Relaxed structures: Fm-3m Cu(111) on Fm-3m ScB12(111)

13 cells of Cu(111) on 3 of ScB12(111), with [3-41] along [1-21]; the film is strained by −0.4% and −0.4% in the plane and +0.3% along its normal. The learned potential PET-MAD placed the film on the substrate, for up to three pairs of terminations. DFT then relaxed up to 6 Å on each side of the interface, with the rest of the substrate held and the rest of the film rigid, and the same atoms of each slab alone.

The interface (B108Cu78Sc9), relaxed in r2SCAN+rVV10:
195
Lattice="0 9.061 0 -7.8471 -4.5305 0 0 0 38.4" pbc="T T F"
B -6.025 -2.553 7.606
B -4.431 -2.547 7.597
B -7.836 0.598 7.6
B -2.605 0.598 7.6
B -7.046 1.983 7.597
B -3.41 1.978 7.606
B -1.815 1.983 7.597
B -5.22 5.128 7.6
B -0.794 6.508 7.606
Sc -5.238 -0.001 8.331
Sc -0.006 -0.001 8.331
Sc -2.622 4.53 8.331
B -6.985 -2.005 8.829
B -3.481 -2.002 8.83
B -7.843 -0.507 8.822
B -2.611 -0.507 8.822
B -6.097 2.529 8.83
B -4.369 2.526 8.829
B -0.865 2.529 8.83
B -5.227 4.023 8.822
B -1.753 7.056 8.829
B -6.966 -3.047 10.277
B -6.077 -1.516 10.286
B -4.388 -1.514 10.286
B -6.96 0.02 10.278
B -3.503 0.02 10.275
B -1.729 0.02 10.278
B -6.117 1.485 10.277
B -4.35 1.483 10.277
B -0.885 1.485 10.277
B -7.003 3.016 10.286
B -3.462 3.015 10.286
B -1.772 3.016 10.286
B -6.119 4.551 10.275
B -4.345 4.551 10.278
B -0.888 4.551 10.275
B -3.501 6.015 10.277
B -1.735 6.014 10.277
B -0.846 7.545 10.286
B -7.846 -2.53 11.72
B -6.965 -0.997 11.723
B -3.499 -0.999 11.721
B -1.733 -0.997 11.723
B -5.23 2 11.72
B -6.114 3.532 11.721
B -4.349 3.534 11.723
B -0.883 3.532 11.721
B -2.615 6.53 11.72
Sc -5.231 -3.02 12.4
Sc -2.616 1.51 12.4
Sc 0 6.041 12.4
B -6.117 -0.511 13.088
B -4.345 -0.512 13.088
B -0.886 -0.512 13.088
B -5.231 1.023 13.088
B 0 1.023 13.088
B -6.961 4.019 13.088
B -3.502 4.019 13.088
B -1.73 4.019 13.088
B -2.616 5.554 13.088
B -6.961 -2.996 14.535
B -6.117 -1.535 14.535
B -4.345 -1.535 14.535
B -7.003 0 14.535
B -3.459 0 14.535
B -1.772 0 14.535
B -6.117 1.535 14.535
B -4.345 1.535 14.535
B -0.886 1.535 14.535
B -6.961 2.996 14.535
B -3.502 2.996 14.535
B -1.73 2.996 14.535
B -6.075 4.53 14.535
B -4.388 4.531 14.535
B -0.844 4.53 14.535
B -3.502 6.065 14.535
B -1.73 6.065 14.535
B -0.886 7.526 14.535
B -5.311 -1.004 15.99
B -0.92 0.411 15.99
B -6.167 0.534 15.985
B -4.411 0.59 15.989
B -7.837 3.452 15.987
B -2.501 3.526 15.988
B -6.933 4.958 15.989
B -3.444 5.103 15.99
B -1.683 5.077 15.988
Sc -7.839 -1.315 16.634
Sc -5.405 2.929 16.637
Sc -2.457 7.45 16.612
B -2.27 2.463 17.348
B -5.532 -2.046 17.361
B -1.951 0.729 17.356
B -6.972 0.987 17.387
B -3.609 1.319 17.351
B -7.824 2.522 17.387
B -5.917 5.291 17.359
B -0.886 5.552 17.387
B -4.229 5.821 17.363
B -3.379 -0.04 18.434
B -0.886 1.601 18.445
B -3.557 2.944 18.44
B -6.948 -2.9 18.468
B -4.248 -1.592 18.453
B -4.46 4.48 18.463
B -0.91 4.537 18.84
B -6.051 -1.464 18.925
B -6.993 -0.017 18.865
B -1.671 0.008 18.915
B -6.086 1.467 18.85
B -4.377 1.453 18.904
B -6.948 3.011 18.862
B -1.771 3.079 18.891
B -6.16 4.532 18.911
B -3.471 5.961 18.93
B -1.741 6.078 18.87
B -0.851 7.568 18.852
Cu -7.838 1.515 20.372
Cu -3.515 0.409 20.549
Cu -6.611 -2.704 20.576
Cu -4.251 -1.969 20.568
Cu -1.191 1.276 20.561
Cu -3.103 2.847 20.552
Cu -4.793 4.679 20.567
Cu -5.982 -0.221 20.683
Cu -5.452 2.191 20.701
Cu -0.596 3.637 20.7
Cu -7.259 3.991 20.688
Cu -2.42 5.302 20.684
Cu -1.769 7.775 20.717
Cu -5.625 -1.628 22.676
Cu -3.228 -0.94 22.669
Cu -0.814 -0.206 22.705
Cu -7.432 0.138 22.692
Cu -4.991 0.816 22.695
Cu -2.612 1.505 22.666
Cu -0.181 2.199 22.673
Cu -6.857 2.547 22.688
Cu -4.426 3.267 22.668
Cu -2.027 3.917 22.69
Cu -6.227 5.003 22.676
Cu -3.822 5.695 22.671
Cu -1.384 6.37 22.695
Cu -7.049 -1.29 24.739
Cu -4.635 -0.592 24.747
Cu -2.227 0.104 24.744
Cu -6.439 1.149 24.747
Cu -4.025 1.853 24.745
Cu -1.613 2.537 24.742
Cu -5.843 3.588 24.738
Cu -3.429 4.288 24.748
Cu -1.017 4.978 24.748
Cu -5.234 6.029 24.742
Cu -2.825 6.726 24.74
Cu -0.412 7.424 24.749
Cu -7.648 -3.731 24.751
Cu -6.662 -2.691 26.806
Cu -4.248 -1.994 26.806
Cu -6.059 -0.251 26.806
Cu -3.644 0.446 26.806
Cu -1.23 1.143 26.806
Cu -5.455 2.188 26.806
Cu -3.041 2.885 26.806
Cu -0.626 3.583 26.806
Cu -7.266 3.931 26.806
Cu -4.852 4.628 26.806
Cu -2.437 5.325 26.806
Cu -0.023 6.022 26.806
Cu -1.834 7.764 26.806
Cu -5.648 -1.644 28.844
Cu -3.233 -0.947 28.844
Cu -0.819 -0.25 28.844
Cu -7.459 0.099 28.844
Cu -5.044 0.796 28.844
Cu -2.63 1.493 28.844
Cu -0.215 2.19 28.844
Cu -6.855 2.538 28.844
Cu -4.441 3.235 28.844
Cu -2.026 3.932 28.844
Cu -6.251 4.978 28.844
Cu -3.837 5.675 28.844
Cu -1.423 6.372 28.844
Cu -7.661 -3.735 30.878
Cu -7.057 -1.295 30.878
Cu -4.642 -0.598 30.878
Cu -2.228 0.099 30.878
Cu -6.453 1.144 30.878
Cu -4.039 1.841 30.878
Cu -1.624 2.538 30.878
Cu -5.85 3.584 30.878
Cu -3.435 4.281 30.878
Cu -1.021 4.978 30.878
Cu -5.246 6.023 30.878
Cu -2.832 6.72 30.878
Cu -0.417 7.417 30.878

The strained slab of Fm-3m Cu(111) alone (Cu78), relaxed in r2SCAN+rVV10:
78
Lattice="0 9.061 0 -7.8471 -4.5305 0 0 0 24" pbc="T T F"
Cu -6.621 -2.665 6.871
Cu -4.206 -1.968 6.871
Cu -6.017 -0.226 6.871
Cu -3.603 0.471 6.872
Cu -1.188 1.168 6.872
Cu -7.828 1.517 6.871
Cu -5.413 2.214 6.871
Cu -2.999 2.911 6.872
Cu -0.585 3.608 6.871
Cu -7.225 3.957 6.871
Cu -4.81 4.653 6.871
Cu -2.396 5.35 6.871
Cu -1.792 7.79 6.871
Cu -5.61 -1.626 8.912
Cu -3.196 -0.929 8.912
Cu -0.782 -0.232 8.912
Cu -7.42 0.117 8.912
Cu -5.006 0.814 8.912
Cu -2.592 1.511 8.912
Cu -0.177 2.207 8.912
Cu -6.817 2.556 8.912
Cu -4.403 3.253 8.912
Cu -1.988 3.95 8.912
Cu -6.214 4.996 8.912
Cu -3.799 5.693 8.912
Cu -1.385 6.389 8.912
Cu -7.63 -3.723 10.964
Cu -7.026 -1.284 10.963
Cu -4.612 -0.587 10.964
Cu -2.198 0.11 10.964
Cu -6.423 1.156 10.963
Cu -4.008 1.853 10.964
Cu -1.594 2.55 10.964
Cu -5.819 3.595 10.964
Cu -3.404 4.292 10.964
Cu -0.99 4.989 10.963
Cu -5.215 6.035 10.963
Cu -2.801 6.732 10.964
Cu -0.387 7.429 10.963
Cu -6.639 -2.674 13.019
Cu -4.224 -1.977 13.019
Cu -6.035 -0.235 13.019
Cu -3.621 0.462 13.019
Cu -1.206 1.159 13.019
Cu -7.846 1.508 13.019
Cu -5.432 2.205 13.019
Cu -3.017 2.902 13.019
Cu -0.603 3.599 13.019
Cu -7.243 3.947 13.019
Cu -4.828 4.644 13.019
Cu -2.414 5.341 13.019
Cu -1.81 7.781 13.019
Cu -5.624 -1.628 15.057
Cu -3.21 -0.931 15.057
Cu -0.795 -0.234 15.057
Cu -7.435 0.115 15.057
Cu -5.021 0.812 15.057
Cu -2.606 1.509 15.057
Cu -0.192 2.206 15.057
Cu -6.832 2.554 15.057
Cu -4.417 3.251 15.057
Cu -2.003 3.948 15.057
Cu -6.228 4.994 15.057
Cu -3.814 5.691 15.057
Cu -1.399 6.388 15.057
Cu -7.637 -3.719 17.091
Cu -7.033 -1.279 17.091
Cu -4.619 -0.582 17.091
Cu -2.204 0.115 17.091
Cu -6.43 1.16 17.091
Cu -4.015 1.857 17.091
Cu -1.601 2.554 17.091
Cu -5.826 3.6 17.091
Cu -3.412 4.297 17.091
Cu -0.997 4.994 17.091
Cu -5.223 6.04 17.091
Cu -2.808 6.737 17.091
Cu -0.394 7.434 17.091

The interface (B108Cu78Sc9), relaxed in r2SCAN+rVV10:
195
Lattice="0 9.061 0 -7.8471 -4.5305 0 0 0 38.4" pbc="T T F"
B -7.326 -3.24 7.469
B -3.848 -0.215 7.465
B -4.71 1.291 7.469
B -6.464 4.315 7.465
B -1.232 4.315 7.465
B -2.094 5.821 7.469
B -6.408 -1.842 7.84
B -4.644 -1.71 7.792
B -7.407 -0.118 7.825
B -2.176 -0.118 7.825
B -6.412 1.319 7.769
B -1.181 1.319 7.769
B -3.792 2.688 7.84
B -7.26 2.821 7.792
B -2.028 2.821 7.792
B -4.791 4.413 7.825
B -3.796 5.85 7.769
B -1.176 7.219 7.84
B -7.804 -2.543 9.086
B -3.474 -0.929 9.092
B -5.189 1.988 9.086
B -6.09 3.602 9.092
B -0.858 3.602 9.092
B -2.573 6.518 9.086
B -6.977 -1.014 9.225
B -4.362 3.516 9.225
B -1.746 8.047 9.225
Sc -2.629 1.498 9.945
Sc -5.245 6.028 9.945
Sc -0.014 6.028 9.945
B -7.844 -3.502 10.505
B -4.333 -0.486 10.507
B -5.228 1.028 10.505
B -6.949 4.044 10.507
B -1.717 4.044 10.507
B -2.613 5.559 10.505
B -6.098 -0.507 10.553
B -3.482 4.024 10.553
B -0.867 8.554 10.553
B -6.961 -2.996 11.968
B -6.117 -1.535 11.968
B -4.345 -1.535 11.968
B -7.003 0 11.968
B -3.459 0 11.968
B -1.772 0 11.968
B -6.117 1.535 11.968
B -4.345 1.535 11.968
B -0.886 1.535 11.968
B -6.961 2.996 11.968
B -3.502 2.996 11.968
B -1.73 2.996 11.968
B -6.075 4.53 11.968
B -4.388 4.531 11.968
B -0.844 4.53 11.968
B -3.502 6.065 11.968
B -1.73 6.065 11.968
B -0.886 7.526 11.968
B -6.961 -4.019 13.414
B -5.231 -1.023 13.414
B -6.117 0.511 13.414
B -4.345 0.512 13.414
B -0.886 0.512 13.414
B -2.616 3.508 13.414
B -3.502 5.042 13.414
B -1.73 5.042 13.414
B 0 8.038 13.414
Sc -2.616 -1.51 14.103
Sc -5.231 3.02 14.103
Sc 0 3.02 14.103
B -5.342 -2.005 14.793
B -6.998 0.919 14.836
B -1.786 0.926 14.755
B -3.541 1.085 14.757
B -7.761 2.542 14.841
B -2.522 2.523 14.758
B -6.054 5.436 14.797
B -4.299 5.632 14.793
B -0.937 5.596 14.84
B -7.011 -2.937 16.073
B -4.278 -1.526 16.075
B -3.468 -0.026 16.108
B -0.868 1.55 16.108
B -3.532 3.013 16.105
B -4.424 4.465 16.07
B -1.71 -0.036 16.221
B -4.416 1.496 16.225
B -1.741 3.077 16.231
B -6.118 1.576 16.259
B -0.82 4.507 16.265
B -0.927 7.516 16.259
B -5.985 -1.498 16.431
B -6.894 -0.024 16.36
B -7.006 3.109 16.371
B -6.184 4.633 16.438
B -3.543 5.928 16.434
B -1.808 5.981 16.361
B -6.236 -2.868 17.608
B -4.602 -2.234 17.609
B -2.649 0.502 17.605
B -3.477 2.045 17.604
B -1.73 1.99 17.613
B -4.872 5.097 17.61
B -7.783 0.471 17.812
B -6.981 2.085 17.818
B -0.936 6.508 17.812
Sc -0.228 -0.048 18.247
Sc -5.177 0.217 18.249
Sc -2.465 4.387 18.248
B -7.117 -2.392 18.983
B -3.753 -1.7 18.976
B -2.705 -0.412 19.014
B -0.915 2.402 19.021
B -4.242 2.539 19.012
B -4.826 4.093 18.982
B -7.705 -0.716 19.091
B -5.981 2.727 19.088
B -2.003 7.038 19.088
Cu -2.589 1.513 20.547
Cu -6.076 -1.831 20.653
Cu -4.157 -0.377 20.721
Cu -6.915 0.42 20.743
Cu -0.168 1.115 20.724
Cu -7.34 2.882 20.739
Cu -3.467 3.808 20.717
Cu -5.798 4.724 20.662
Cu -1.408 5.799 20.746
Cu -3.772 6.199 20.656
Cu -1.712 -0.807 20.813
Cu -5.057 1.902 20.821
Cu -1.036 3.452 20.82
Cu -5.223 6.037 22.731
Cu -7.609 -2.256 22.811
Cu -3.354 -1.34 22.805
Cu -5.761 -0.56 22.774
Cu -1.579 0.513 22.805
Cu -3.965 1.117 22.801
Cu -6.435 1.842 22.836
Cu -2.252 2.883 22.805
Cu -4.684 3.575 22.811
Cu -7.078 4.334 22.768
Cu -0.397 4.659 22.834
Cu -2.817 5.271 22.764
Cu -0.969 7.077 22.827
Cu -6.619 -3.388 24.839
Cu -4.809 -1.659 24.84
Cu -4.219 4.969 24.839
Cu -2.399 6.686 24.85
Cu -7.208 -0.941 24.854
Cu -2.995 0.082 24.858
Cu -5.411 0.794 24.861
Cu -7.833 1.485 24.877
Cu -1.189 1.844 24.86
Cu -3.614 2.527 24.857
Cu -6.044 3.241 24.857
Cu -1.797 4.264 24.862
Cu -0.593 8.456 24.861
Cu -6.222 -2.017 26.913
Cu -1.996 -0.972 26.913
Cu -4.411 -0.275 26.913
Cu -6.825 0.422 26.913
Cu -0.185 0.771 26.913
Cu -2.6 1.468 26.913
Cu -5.014 2.165 26.913
Cu -7.429 2.862 26.913
Cu -0.789 3.21 26.913
Cu -3.204 3.907 26.913
Cu -5.618 4.604 26.913
Cu -1.393 5.65 26.913
Cu -3.807 6.347 26.913
Cu -7.636 -2.373 28.951
Cu -3.41 -1.327 28.951
Cu -5.825 -0.63 28.951
Cu -1.599 0.415 28.951
Cu -4.014 1.113 28.951
Cu -6.428 1.81 28.951
Cu -2.203 2.855 28.951
Cu -4.617 3.552 28.951
Cu -7.032 4.249 28.951
Cu -0.392 4.598 28.951
Cu -2.807 5.295 28.951
Cu -5.221 5.991 28.951
Cu -0.996 7.037 28.951
Cu -6.629 -3.418 30.985
Cu -4.818 -1.675 30.985
Cu -7.233 -0.978 30.985
Cu -3.008 0.068 30.985
Cu -5.422 0.765 30.985
Cu -7.836 1.462 30.985
Cu -1.197 1.81 30.985
Cu -3.611 2.507 30.985
Cu -6.026 3.204 30.985
Cu -1.8 4.25 30.985
Cu -4.215 4.947 30.985
Cu -2.404 6.689 30.985
Cu -0.593 8.432 30.985
